Relaxed point defects in Al7Ga5Cu12S24 (P1)

Each is one defect in a periodic cell, named by the atoms that it adds and removes. Nearby atoms may have rearranged, and its site needn't be the most stable one. Unless it was free, the lattice is the bulk crystal's, which may come from another functional.

Al in place of one S atom (Al15Cu24Ga10S47, charge +3), relaxed in r2SCAN:
96
Lattice="-9.8521 0.0024 -0.0004 1.4703 1.2141 11.4651 1.4673 15.7063 -0.0003" pbc="T T T"
Al -3.537 4.082 0.172
Al -7.726 11.897 0.165
S -3.434 13.005 0.242
S -9.121 5.188 0.28
S 0.018 1.46 0.641
S -4.202 9.328 0.651
Cu -2.133 0.616 0.839
Cu -6.339 8.476 0.852
Ga -7.038 4.832 1.116
Ga -1.346 12.632 1.116
S -6.976 13.753 1.24
S -2.788 5.9 1.261
S -3.536 2.292 1.578
S -7.737 10.148 1.604
Cu -5.629 1.317 1.759
Cu 0.014 9.213 1.797
Cu -4.848 13.291 1.991
Cu -0.666 5.521 2.062
S -0.64 14.518 2.234
S -6.335 6.671 2.274
S -7.024 2.976 2.545
S -1.397 10.859 2.562
Al -9.119 2.106 2.685
Al -3.468 9.967 2.69
Cu -4.215 6.243 3.049
Cu 1.482 14.123 3.04
S -4.146 15.19 3.08
S 0.016 7.41 3.194
S -0.64 3.714 3.49
S -4.875 11.565 3.491
Al -2.717 2.875 3.571
Al -6.983 10.735 3.646
Al -2.072 14.841 3.937
Al -7.75 7.116 3.992
S -3.469 8.168 4.092
S -7.642 16.036 4.103
Cu -6.251 4.014 4.408
S -4.087 4.451 4.507
S 1.483 12.332 4.459
Cu -0.672 11.468 4.648
Ga -5.511 15.632 4.869
S -2.812 1.055 4.963
Ga -1.383 7.857 4.951
S -6.975 8.942 5.045
S -7.756 5.317 5.442
S -2.083 13.131 5.401
Cu -0.006 4.382 5.624
Cu -4.185 12.212 5.615
Cu -0.697 0.692 5.867
Al -5.898 2.065 5.942
Cu -4.856 8.552 5.879
S -0.667 9.704 6.086
S -5.579 13.881 6.341
S -1.366 6.048 6.389
Al -7.664 12.992 6.504
Al -3.426 5.212 6.563
Cu 1.476 9.311 6.846
Cu -3.717 1.4 6.951
S 0.027 2.589 7.019
S -4.163 10.433 7.029
S -4.843 6.775 7.322
S 0.807 14.61 7.298
Ga -6.966 5.972 7.509
Ga -1.291 13.713 7.457
Al -2.069 10.097 7.825
Al -7.781 2.362 7.949
S -3.471 3.388 7.948
S -7.654 11.216 7.908
S 1.458 7.545 8.294
S -2.713 15.366 8.27
Cu -4.898 14.517 8.427
Cu -0.676 6.686 8.488
Ga -1.35 3.015 8.826
Ga -5.575 10.87 8.776
S -1.309 11.942 8.894
S -6.972 4.173 8.968
S -2.077 8.326 9.247
S -6.257 16.198 9.204
Cu -4.182 7.437 9.448
Cu 1.501 15.254 9.409
Cu -4.868 3.734 9.734
Cu 0.808 11.548 9.706
S -0.661 4.895 9.903
S -4.854 12.751 9.887
S -1.37 1.197 10.204
S -5.586 9.079 10.217
Al -7.654 8.205 10.333
Al -1.977 16.023 10.332
Cu 1.461 4.503 10.736
Cu -2.718 12.316 10.667
S -4.157 5.622 10.84
S 1.515 13.458 10.813
S -4.837 1.92 11.113
S 0.81 9.783 11.152
Ga -1.312 8.942 11.307
Ga -5.481 16.765 11.292

Al in place of one S atom (Al15Cu24Ga10S47, charge -1), relaxed in r2SCAN:
96
Lattice="-9.8521 0.0024 -0.0004 1.4703 1.2141 11.4651 1.4673 15.7063 -0.0003" pbc="T T T"
Al -3.555 4.064 0.19
Al -7.742 11.905 0.17
S -3.453 12.981 0.194
S -9.125 5.21 0.324
S -4.194 9.304 0.637
S 0.018 1.475 0.73
Cu -6.354 8.463 0.848
Cu -2.139 0.613 0.865
Ga -7.046 4.784 1.144
Ga -1.387 12.665 1.112
S -2.765 5.908 1.225
S -6.979 13.714 1.266
S -3.538 2.301 1.613
S -7.749 10.139 1.607
Cu -5.635 1.308 1.837
Cu -0.005 9.204 1.805
Cu -4.851 13.263 1.993
Cu -0.678 5.5 2.112
S -0.635 14.494 2.241
S -6.345 6.673 2.268
S -1.414 10.863 2.549
S -6.994 3.016 2.605
Al -3.475 9.972 2.678
Al -9.06 2.076 2.774
Cu -4.174 6.389 2.953
Cu 1.502 14.114 3.07
S -4.153 15.127 3.098
S 0.02 7.411 3.22
S -0.605 3.7 3.517
S -4.883 11.535 3.484
Al -2.709 2.897 3.618
Al -6.988 10.729 3.65
Al -2.103 14.897 3.914
Al -7.737 7.073 4.016
S -3.452 8.217 4.106
S -7.592 15.997 4.126
S -3.94 4.627 4.377
S 1.468 12.302 4.478
Cu -6.075 3.871 4.556
Cu -0.701 11.472 4.653
S -2.692 1.038 4.922
Ga -1.378 7.824 4.979
S -6.98 8.931 5.043
Ga -5.415 15.737 5.07
S -7.702 5.289 5.412
S -2.095 13.149 5.387
Cu -4.185 12.187 5.604
Cu 0.035 4.362 5.663
Cu -0.628 0.681 5.904
Cu -4.876 8.499 5.892
Al -6.046 2.066 6.044
S -0.67 9.694 6.088
S -1.357 6.036 6.419
S -5.603 13.774 6.401
Al -3.434 5.147 6.505
Al -7.661 12.969 6.52
Cu -3.717 1.428 6.865
Cu 1.474 9.269 6.853
S -4.174 10.398 7.022
S -0.003 2.577 7.083
S -4.851 6.715 7.314
S 0.794 14.581 7.319
Ga -1.334 13.756 7.444
Ga -6.969 5.834 7.522
Al -2.082 10.09 7.808
Al -7.706 2.226 7.874
S -7.674 11.176 7.921
S -3.462 3.391 7.954
S -2.753 15.408 8.239
S 1.491 7.503 8.296
Cu -0.654 6.66 8.514
Cu -4.935 14.54 8.466
Ga -1.369 3.026 8.823
Ga -5.582 10.862 8.772
S -1.329 11.934 8.859
S -7.057 4.14 9.033
S -2.079 8.319 9.227
S -6.323 16.152 9.336
Cu -4.186 7.395 9.433
Cu 1.431 15.246 9.452
Cu -4.928 3.683 9.718
Cu 0.776 11.536 9.699
S -4.871 12.72 9.901
S -0.667 4.887 9.953
S -1.422 1.204 10.232
S -5.586 9.057 10.207
Al -7.65 8.161 10.335
Al -2.025 16.028 10.318
Cu -2.732 12.276 10.648
Cu 1.44 4.496 10.815
S -4.168 5.599 10.846
S 1.488 13.423 10.832
S 0.818 9.768 11.138
S -4.868 1.905 11.153
Ga -1.297 8.922 11.278
Ga -5.529 16.763 11.352

Al in place of one S atom (Al15Cu24Ga10S47, charge -3), loosely relaxed in r2SCAN:
96
Lattice="-9.8521 0.0024 -0.0004 1.4703 1.2141 11.4651 1.4673 15.7063 -0.0003" pbc="T T T"
Al -7.714 11.914 0.129
Al -3.603 4.071 0.196
S -9.276 5.297 0.196
S -3.421 12.969 0.169
S -4.235 9.297 0.647
S 0.12 1.492 0.702
Cu -2.034 0.642 0.857
Cu -6.377 8.35 0.912
Ga -1.37 12.682 1.1
S -6.939 13.75 1.135
Ga -7.369 4.264 1.296
S -2.826 5.917 1.27
S -3.463 2.297 1.627
S -7.722 10.15 1.574
Cu 0.007 9.248 1.804
Cu -5.513 1.215 1.905
Cu -4.841 13.255 1.943
Cu -0.699 5.505 2.065
S -0.626 14.498 2.221
S -6.427 6.508 2.253
S -1.424 10.881 2.542
Al -8.699 2.199 2.703
Al -3.474 9.945 2.671
Cu 1.522 14.069 2.933
Cu -4.288 6.251 3.035
S 0.002 7.44 3.177
S -4.107 15.022 3.158
S -0.5 3.697 3.449
S -6.581 2.64 3.5
S -4.859 11.536 3.457
Al -2.61 2.892 3.648
Al -6.967 10.753 3.615
Al -7.719 7.134 3.92
Al -2.051 14.917 3.949
S -7.645 15.966 3.944
S -3.464 8.169 4.076
S 1.488 12.319 4.435
S -3.972 4.493 4.467
Cu -0.682 11.483 4.642
S -2.596 1.022 4.947
Ga -1.383 7.802 4.951
S -6.968 8.975 5.003
Ga -5.606 15.693 5.065
Cu -7.544 3.552 5.308
S -2.039 13.159 5.425
Cu -0.097 4.35 5.634
S -7.962 5.657 5.585
Cu -4.127 12.176 5.575
Al -5.871 1.948 5.715
Cu -0.495 0.651 5.825
Cu -4.867 8.501 5.871
S -0.686 9.691 6.062
S -1.41 6.066 6.449
S -5.579 13.725 6.389
Al -3.447 5.108 6.532
Al -7.64 12.959 6.496
Cu -3.928 1.451 6.819
Cu 1.474 9.313 6.799
S -4.153 10.395 7.011
S -0.064 2.575 7.07
S -4.832 6.743 7.328
S 0.863 14.589 7.299
Al -7.655 2.439 7.52
Ga -1.273 13.786 7.478
Ga -6.966 5.974 7.607
Al -2.066 10.079 7.812
S -7.671 11.185 7.914
S -3.44 3.368 7.984
S 1.458 7.625 8.315
S -2.667 15.409 8.275
Cu -4.86 14.553 8.422
Cu -0.649 6.68 8.532
Ga -1.376 3.068 8.843
Ga -5.572 10.853 8.761
S -1.317 11.929 8.852
S -7.013 4.155 8.954
S -6.177 16.312 9.082
S -2.091 8.333 9.252
Cu 1.6 15.344 9.386
Cu -4.193 7.375 9.491
Cu -4.872 3.738 9.748
Cu 0.794 11.606 9.697
S -4.851 12.73 9.859
S -0.665 4.911 9.972
S -1.346 1.217 10.233
S -5.601 9.084 10.208
Al -1.952 16.049 10.33
Al -7.704 8.254 10.355
Cu -2.731 12.259 10.644
Cu 1.478 4.488 10.757
S 1.527 13.502 10.798
S -4.203 5.606 10.914
S 0.767 9.862 11.148
S -4.784 1.94 11.199
Ga -5.475 16.834 11.193
Ga -1.314 8.916 11.319

Al in place of one S atom (Al15Cu24Ga10S47, charge +2, atomic moments summing to 0.7 μB), relaxed in r2SCAN:
96
Lattice="-9.8521 0.0024 -0.0004 1.4703 1.2141 11.4651 1.4673 15.7063 -0.0003" pbc="T T T"
Al -3.547 4.083 0.182
Al -7.728 11.9 0.151
S -3.423 12.992 0.209
S -9.131 5.208 0.304
S -4.21 9.32 0.646
S 0.02 1.462 0.658
Cu -2.132 0.612 0.846
Cu -6.348 8.469 0.853
Ga -7.046 4.828 1.122
Ga -1.346 12.635 1.106
S -6.97 13.746 1.221
S -2.797 5.903 1.268
S -3.535 2.294 1.586
S -7.739 10.152 1.597
Cu -5.624 1.313 1.773
Cu 0.011 9.217 1.798
Cu -4.854 13.252 1.958
Cu -0.682 5.521 2.084
S -0.619 14.505 2.229
S -6.344 6.671 2.283
S -7.027 2.975 2.553
S -1.405 10.859 2.554
Al -9.118 2.092 2.706
Al -3.473 9.964 2.682
Cu 1.516 14.123 3.036
S -4.122 15.14 3.038
Cu -4.226 6.241 3.062
S 0.012 7.416 3.202
S -0.643 3.709 3.497
S -4.877 11.552 3.484
Al -2.72 2.869 3.584
Al -6.985 10.736 3.64
Al -2.065 14.838 3.916
Al -7.757 7.118 4.003
S -3.469 8.171 4.091
S -7.612 16.029 4.113
Cu -6.26 4.014 4.42
S -4.094 4.447 4.511
S 1.483 12.329 4.455
Cu -0.676 11.47 4.641
Ga -5.432 15.665 4.85
S -2.791 1.042 4.956
Ga -1.386 7.855 4.958
S -6.977 8.945 5.044
S -2.083 13.132 5.393
S -7.76 5.329 5.455
Cu -0.004 4.374 5.634
Cu -4.189 12.213 5.609
Cu -0.679 0.694 5.872
Cu -4.86 8.548 5.88
Al -5.959 2.024 5.979
S -0.672 9.704 6.082
S -5.571 13.887 6.332
S -1.373 6.045 6.392
Al -7.643 13.002 6.489
Al -3.431 5.203 6.565
Cu 1.474 9.319 6.845
Cu -3.708 1.401 6.939
S 0.045 2.592 7.036
S -4.164 10.43 7.024
S -4.847 6.772 7.321
S 0.815 14.606 7.295
Ga -1.288 13.721 7.444
Ga -6.973 5.973 7.53
Al -2.072 10.097 7.818
Al -7.722 2.404 7.935
S -3.462 3.384 7.948
S -7.654 11.225 7.901
S 1.454 7.56 8.3
S -2.714 15.37 8.26
Cu -4.903 14.532 8.426
Cu -0.675 6.687 8.49
Ga -1.337 3.019 8.825
Ga -5.578 10.873 8.77
S -1.311 11.941 8.877
S -6.993 4.217 9.017
S -2.083 8.329 9.244
S -6.256 16.223 9.203
Cu 1.508 15.264 9.407
Cu -4.187 7.434 9.45
Cu -4.876 3.725 9.724
Cu 0.801 11.543 9.699
S -0.674 4.903 9.915
S -4.852 12.749 9.878
S -1.371 1.201 10.207
S -5.592 9.081 10.213
Al -7.66 8.206 10.341
Al -1.979 16.024 10.324
Cu -2.722 12.296 10.655
Cu 1.431 4.515 10.778
S -4.164 5.622 10.845
S 1.514 13.455 10.802
S -4.835 1.919 11.113
S 0.8 9.784 11.151
Ga -1.318 8.936 11.305
Ga -5.484 16.77 11.286

Al in place of one S atom (Al15Cu24Ga10S47, charge -2, atomic moments summing to 0.4 μB), relaxed in r2SCAN:
96
Lattice="-9.8521 0.0024 -0.0004 1.4703 1.2141 11.4651 1.4673 15.7063 -0.0003" pbc="T T T"
Al -3.55 4.062 0.19
Al -7.739 11.91 0.166
S -3.447 12.969 0.207
S -9.137 5.222 0.312
S -4.194 9.305 0.641
S 0.021 1.481 0.724
Cu -6.356 8.457 0.846
Cu -2.133 0.615 0.87
Ga -7.056 4.771 1.127
Ga -1.385 12.67 1.122
S -2.771 5.911 1.23
S -6.968 13.71 1.26
S -3.537 2.304 1.617
S -7.741 10.145 1.607
Cu -5.641 1.32 1.832
Cu 0 9.214 1.802
Cu -4.84 13.281 2.007
Cu -0.678 5.499 2.11
S -0.643 14.495 2.248
S -6.354 6.671 2.262
S -7.005 3.03 2.592
S -1.413 10.863 2.555
Al -3.473 9.972 2.683
Al -9.062 2.076 2.779
Cu -4.182 6.371 2.962
Cu 1.491 14.1 3.043
S -4.14 15.143 3.104
S 0.011 7.421 3.211
S -0.62 3.702 3.515
S -4.872 11.54 3.487
Al -2.727 2.886 3.641
Al -6.98 10.744 3.65
Al -2.101 14.925 3.94
Al -7.744 7.089 4.009
S -3.456 8.211 4.104
S -7.614 15.977 4.091
S -3.993 4.605 4.377
S 1.471 12.304 4.479
Cu -6.165 3.846 4.569
Cu -0.701 11.475 4.661
S -2.665 1.04 4.948
Ga -1.385 7.807 4.981
S -6.978 8.945 5.036
Ga -5.43 15.832 5.087
S -7.738 5.328 5.402
S -2.08 13.156 5.402
Cu -4.179 12.201 5.614
Cu 0.023 4.358 5.664
Cu -0.592 0.684 5.91
Cu -4.877 8.497 5.893
Al -5.999 2.088 6.069
S -0.672 9.684 6.083
S -1.385 6.025 6.419
S -5.593 13.792 6.399
Al -3.46 5.109 6.505
Al -7.638 12.982 6.519
Cu 1.476 9.276 6.85
Cu -3.844 1.388 6.859
S -4.168 10.397 7.024
S 0.002 2.582 7.091
S -4.859 6.707 7.306
S 0.815 14.581 7.324
Ga -6.978 5.819 7.507
Ga -1.309 13.755 7.466
Al -7.681 2.206 7.817
Al -2.077 10.081 7.809
S -7.671 11.18 7.92
S -3.448 3.363 7.951
S 1.489 7.507 8.289
S -2.715 15.361 8.28
Cu -0.653 6.651 8.509
Cu -4.915 14.543 8.465
Ga -1.371 3.034 8.818
Ga -5.581 10.864 8.77
S -1.32 11.914 8.864
S -7.051 4.135 9.019
S -2.08 8.314 9.228
S -6.312 16.15 9.333
Cu -4.187 7.388 9.421
Cu 1.444 15.255 9.457
Cu -4.919 3.678 9.704
Cu 0.787 11.538 9.703
S -4.868 12.717 9.9
S -0.652 4.892 9.964
S -1.413 1.208 10.239
S -5.586 9.054 10.2
Al -7.654 8.162 10.326
Al -2.007 16.017 10.327
Cu -2.728 12.275 10.646
Cu 1.458 4.493 10.805
S -4.158 5.598 10.834
S 1.489 13.427 10.837
S -4.861 1.901 11.148
S 0.817 9.768 11.138
Ga -1.299 8.919 11.281
Ga -5.525 16.767 11.344

Al in place of one Cu atom (Al15Cu23Ga10S48, charge +2), loosely relaxed in r2SCAN:
96
Lattice="-9.8521 0.0024 -0.0004 1.4703 1.2141 11.4651 1.4673 15.7063 -0.0003" pbc="T T T"
Al -3.551 4.088 0.233
S -9.11 5.15 0.243
Al -7.724 11.911 0.166
S -3.453 13.015 0.272
S 0.035 1.523 0.611
S -4.192 9.337 0.646
Cu -2.146 0.625 0.838
Cu -6.337 8.49 0.842
Ga -1.368 12.668 1.13
Ga -6.95 4.797 1.172
S -2.768 5.922 1.233
S -6.97 13.769 1.237
S -3.52 2.305 1.608
S -7.723 10.16 1.607
Cu -5.618 1.344 1.803
Cu 0.03 9.23 1.81
Cu -0.676 5.503 2.064
Cu -4.859 13.356 2.062
S -6.328 6.686 2.248
S -0.651 14.548 2.25
S -7.025 2.998 2.567
S -1.386 10.873 2.559
Al -3.457 9.99 2.687
Al -9.1 2.158 2.75
Cu -4.178 6.28 3.022
Cu 1.483 14.127 3.028
S 0.035 7.402 3.182
S -4.146 15.257 3.192
S -0.672 3.726 3.493
S -4.859 11.572 3.495
Al -6.959 10.751 3.647
Al -2.777 2.88 3.669
Al -7.728 7.101 3.99
Al -2.051 14.931 3.995
S -3.455 8.186 4.081
S -7.632 16.047 4.073
S -4.161 4.487 4.458
S 1.499 12.339 4.457
Cu -6.319 3.643 4.666
Cu -0.665 11.492 4.652
Ga -1.376 7.852 4.944
Ga -5.543 15.681 4.947
S -2.776 1.087 5.046
S -6.962 8.939 5.033
S -7.726 5.305 5.404
S -2.065 13.156 5.401
Cu 0.017 4.406 5.613
Cu -4.17 12.243 5.613
Cu -0.658 0.664 5.866
Cu -4.845 8.545 5.881
S -6.307 1.859 6.086
S -0.653 9.701 6.069
S -1.383 6.042 6.384
S -5.575 13.896 6.38
Al -3.447 5.158 6.492
Al -7.644 13.001 6.499
Cu 1.49 9.321 6.832
Cu -4.158 1.452 6.867
S 0.038 2.583 6.99
S -4.149 10.437 7.011
S -4.823 6.76 7.323
S 0.824 14.604 7.305
Ga -6.947 5.999 7.413
Ga -1.296 13.748 7.463
Al -7.742 2.179 7.779
Al -2.055 10.11 7.801
S -3.459 3.38 7.925
S -7.636 11.215 7.908
S 1.465 7.526 8.276
S -2.706 15.372 8.283
Cu -0.662 6.68 8.472
Cu -4.852 14.503 8.476
Ga -1.392 2.908 8.723
Ga -5.55 10.88 8.762
S -6.991 4.09 8.892
S -1.298 11.94 8.878
S -2.057 8.329 9.233
S -6.279 16.161 9.222
Cu -4.161 7.433 9.437
Cu 1.473 15.23 9.429
Cu -4.849 3.701 9.727
Cu 0.815 11.551 9.7
S -0.635 4.859 9.908
S -4.842 12.729 9.908
S -1.373 1.197 10.212
S -5.574 9.068 10.205
Al -7.649 8.247 10.277
Al -1.978 15.99 10.324
Al 1.487 4.505 10.646
Cu -2.693 12.318 10.666
S -4.145 5.612 10.827
S 1.507 13.45 10.84
S -4.813 1.92 11.137
S 0.827 9.781 11.151
Ga -5.422 16.717 11.242
Ga -1.308 8.97 11.289

Al in place of one Cu atom (Al15Cu23Ga10S48, charge +1, atomic moments summing to 0.5 μB), loosely relaxed in r2SCAN:
96
Lattice="-9.8521 0.0024 -0.0004 1.4703 1.2141 11.4651 1.4673 15.7063 -0.0003" pbc="T T T"
Al -3.491 4.08 0.208
Al -7.719 11.902 0.168
S -9.04 5.188 0.274
S -3.456 13.008 0.27
S 0.024 1.541 0.598
S -4.178 9.334 0.647
Cu -2.161 0.615 0.821
Cu -6.325 8.487 0.844
Ga -1.368 12.671 1.122
Ga -6.897 4.838 1.186
S -2.759 5.927 1.24
S -6.962 13.741 1.243
S -3.515 2.305 1.603
S -7.72 10.151 1.609
Cu -5.62 1.346 1.799
Cu 0.031 9.221 1.814
Cu -0.661 5.501 2.056
Cu -4.85 13.355 2.066
S -0.657 14.544 2.246
S -6.276 6.724 2.289
S -7.02 3.008 2.565
S -1.379 10.873 2.556
Al -9.1 2.172 2.722
Al -3.446 9.986 2.688
Cu -4.139 6.291 3.035
Cu 1.477 14.117 3.015
S 0.051 7.398 3.193
S -4.154 15.259 3.195
S -0.669 3.73 3.496
S -4.854 11.565 3.495
Al -6.955 10.747 3.646
Al -2.772 2.882 3.658
Al -7.71 7.101 4.002
Al -2.058 14.934 3.988
S -7.64 16.045 4.035
S -3.434 8.199 4.095
S -4.163 4.489 4.432
S 1.503 12.334 4.457
Cu -6.321 3.64 4.669
Cu -0.663 11.488 4.653
Ga -5.569 15.694 4.946
S -2.771 1.081 5.035
Ga -1.36 7.832 4.958
S -6.96 8.948 5.044
S -7.725 5.311 5.413
S -2.06 13.157 5.397
Cu 0.023 4.393 5.626
Cu -4.169 12.251 5.611
Cu -0.645 0.657 5.848
Cu -4.839 8.561 5.878
S -6.329 1.854 6.081
S -0.648 9.698 6.074
S -1.405 6.023 6.394
S -5.578 13.897 6.377
Al -3.495 5.151 6.484
Al -7.642 13 6.5
Cu -4.189 1.402 6.826
Cu 1.493 9.324 6.841
S 0.037 2.558 6.975
S -4.138 10.447 7.011
S -4.837 6.78 7.317
S 0.826 14.601 7.298
Ga -6.953 5.973 7.445
Ga -1.293 13.751 7.462
Al -7.767 2.196 7.788
S -3.641 3.369 7.85
Al -2.048 10.108 7.806
S -7.625 11.218 7.912
S 1.466 7.534 8.281
S -2.705 15.361 8.285
Cu -0.658 6.673 8.478
Cu -4.853 14.506 8.479
Ga -1.505 2.938 8.679
Ga -5.538 10.873 8.767
S -7.039 4.101 8.939
S -1.289 11.939 8.877
S -2.056 8.331 9.232
S -6.273 16.164 9.22
Cu -4.158 7.419 9.439
Cu 1.482 15.227 9.427
Cu 0.823 11.55 9.701
Cu -4.877 3.718 9.75
S -0.631 4.846 9.895
S -4.837 12.725 9.907
S -1.377 1.173 10.201
S -5.567 9.065 10.21
Al -7.642 8.232 10.289
Al -1.967 15.997 10.329
Al 1.427 4.57 10.702
Cu -2.688 12.312 10.664
S -4.102 5.606 10.834
S 1.514 13.445 10.841
S -4.815 1.917 11.135
S 0.834 9.78 11.149
Ga -1.296 8.957 11.289
Ga -5.438 16.721 11.259

One Cu vacancy (Al28Cu47Ga20S96, charge -1), relaxed in r2SCAN:
191
Lattice="2.7221 -9.0684 -11.4648 -14.0445 7.8567 -0.0007 -0.003 14.4922 -11.4655" pbc="T T T"
S -6.393 10.603 -22.664
Cu 0.576 6.041 -22.088
S -9.901 11.337 -21.696
S -0.812 7.73 -21.331
Cu -2.914 6.791 -21.141
Cu -7.79 10.949 -20.861
S 0.598 4.25 -20.668
S -4.324 8.447 -20.375
Al -6.393 7.56 -20.249
Cu -11.293 11.708 -19.899
S -2.897 4.988 -19.735
S -7.095 12.847 -19.726
S -7.799 9.141 -19.443
Al -9.902 8.321 -19.29
Al -0.035 8.318 -19.292
Al -0.801 4.669 -18.939
S -10.577 13.624 -18.857
S -6.39 5.77 -18.847
S -11.292 9.908 -18.471
S -1.434 9.903 -18.469
Cu 0.58 1.206 -18.278
Cu -3.609 9.07 -18.277
Ga -4.308 5.419 -17.98
Ga -8.491 13.324 -17.953
S -9.902 6.523 -17.896
S -0.053 6.52 -17.895
S -0.814 2.885 -17.533
S -5.008 10.744 -17.534
Cu -2.918 1.961 -17.324
Cu -7.113 9.82 -17.321
Cu -11.969 13.976 -17.059
Cu -7.788 6.115 -17.047
S -3.595 7.281 -16.851
S -7.799 15.174 -16.886
S 0.597 -0.576 -16.848
S -4.319 3.619 -16.55
S -8.514 11.474 -16.554
Al -6.388 2.725 -16.427
Al -10.573 10.589 -16.433
Al -0.724 10.581 -16.429
Cu -11.295 6.884 -16.077
Cu -1.446 6.878 -16.077
S -2.897 0.163 -15.913
S -7.09 8.018 -15.912
S -11.272 15.868 -15.915
S -7.773 4.327 -15.623
S -11.967 12.185 -15.629
S -2.113 12.18 -15.625
Ga -9.898 3.481 -15.463
Ga -0.042 3.484 -15.468
Ga -4.242 11.347 -15.469
Al -9.151 15.536 -15.154
Al -0.804 -0.165 -15.117
Al -4.996 7.693 -15.119
S -6.39 0.944 -15.022
S -10.579 8.801 -15.028
S -0.725 8.794 -15.024
S -5.65 12.953 -14.654
S -11.299 5.1 -14.646
S -1.452 5.094 -14.645
Cu -7.803 12.091 -14.452
Cu 0.591 -3.613 -14.442
Cu -3.606 4.24 -14.448
Ga -4.308 0.585 -14.152
Ga -8.501 8.441 -14.153
Ga -12.677 16.292 -14.17
S -4.241 9.53 -14.052
S -8.436 17.383 -14.057
S -9.897 1.673 -14.046
S -0.048 1.674 -14.049
S -0.811 -1.942 -13.706
S -5.006 5.914 -13.71
S -9.2 13.764 -13.708
Cu -2.915 -2.87 -13.509
Cu -7.105 4.983 -13.495
Cu -11.297 12.843 -13.503
Cu -1.443 12.84 -13.503
Cu -7.783 1.285 -13.213
Cu -11.977 9.135 -13.228
Cu -2.128 9.133 -13.228
S 0.599 -5.406 -13.023
S -3.601 2.451 -13.023
S -7.786 10.303 -13.025
S -11.98 18.154 -13.029
S -4.317 -1.212 -12.72
S -8.509 6.643 -12.725
S -12.703 14.5 -12.722
S -2.851 14.496 -12.732
Al -6.391 -2.103 -12.609
Al -10.575 5.743 -12.597
Al -0.726 5.752 -12.603
Al -4.921 13.608 -12.617
Cu -11.297 2.042 -12.25
Cu -1.452 2.043 -12.256
Cu -5.636 9.897 -12.255
Cu -9.827 17.753 -12.263
S -2.895 -4.668 -12.092
S -7.092 3.193 -12.079
S -11.278 11.041 -12.092
S -1.429 11.038 -12.092
S -7.766 -0.502 -11.787
S -11.957 7.353 -11.801
S -2.112 7.35 -11.797
S -6.302 15.207 -11.803
Ga -8.428 14.366 -11.655
Ga -9.894 -1.333 -11.641
Ga -0.039 -1.345 -11.642
Ga -4.238 6.501 -11.638
Al -0.804 -4.995 -11.295
Al -5.006 2.853 -11.283
Al -9.185 10.715 -11.295
Al -13.376 18.572 -11.301
S -10.578 3.963 -11.202
S -0.731 3.963 -11.205
S -4.921 11.821 -11.209
S -11.318 0.257 -10.824
S -1.448 0.263 -10.821
S -5.647 8.116 -10.823
S -9.837 15.974 -10.824
Cu -3.604 -0.582 -10.616
Cu -7.802 7.254 -10.614
Cu -11.987 15.121 -10.618
Ga -4.307 -4.239 -10.338
Ga -8.506 3.568 -10.293
Ga -12.693 11.463 -10.339
Ga -2.841 11.465 -10.339
S -0.049 -3.156 -10.228
S -4.245 4.698 -10.225
S -8.431 12.556 -10.231
S -4.996 1.094 -9.856
S -9.189 8.951 -9.868
S -13.384 16.806 -9.869
Cu -11.291 8.005 -9.673
Cu -1.442 8.001 -9.67
Cu -7.13 0.18 -9.647
Cu -11.98 4.299 -9.402
Cu -2.133 4.298 -9.405
Cu -6.319 12.152 -9.408
S -3.595 -2.382 -9.203
S -7.794 5.468 -9.207
S -11.978 13.324 -9.204
S -8.517 1.823 -8.868
S -12.701 9.663 -8.913
S -2.853 9.66 -8.914
Al -10.548 0.934 -8.792
Al -0.729 0.917 -8.777
Al -4.922 8.766 -8.781
Cu -1.45 -2.791 -8.434
Cu -5.645 5.04 -8.414
Cu -9.829 12.919 -8.435
S -11.27 6.206 -8.272
S -1.427 6.201 -8.267
S -11.984 2.502 -7.975
S -2.127 2.497 -7.981
S -6.328 10.354 -7.982
Al -4.257 1.712 -7.802
Al -8.43 9.52 -7.82
Al -5.002 -1.955 -7.475
Al -13.379 13.738 -7.474
S -0.723 -0.874 -7.382
Al -9.179 5.844 -7.447
S -4.919 6.98 -7.386
S -5.633 3.262 -6.997
S -9.814 11.124 -7.006
Cu -11.987 10.28 -6.814
Ga -12.679 6.626 -6.524
Ga -2.842 6.624 -6.509
S -4.234 -0.115 -6.43
S -8.432 7.732 -6.432
S -9.175 4.081 -6.08
S -13.385 11.957 -6.068
Cu -11.272 3.19 -5.852
Cu -1.448 3.176 -5.858
Cu -2.126 -0.525 -5.586
Cu -6.315 7.319 -5.583
S -11.974 8.492 -5.389
S -12.7 4.834 -5.086
S -2.837 4.838 -5.074
Al -4.917 3.934 -5.004
Cu -5.681 0.25 -4.64
Cu -9.824 8.092 -4.612
S -1.421 1.376 -4.447
S -6.298 5.531 -4.159
Ga -8.436 4.686 -4.051
Al -13.373 8.905 -3.657
S -4.916 2.155 -3.571
S -9.826 6.31 -3.181
Cu -11.977 5.456 -2.988
Ga -2.846 1.809 -2.701
S -13.382 7.128 -2.245
Cu -6.316 2.498 -1.777
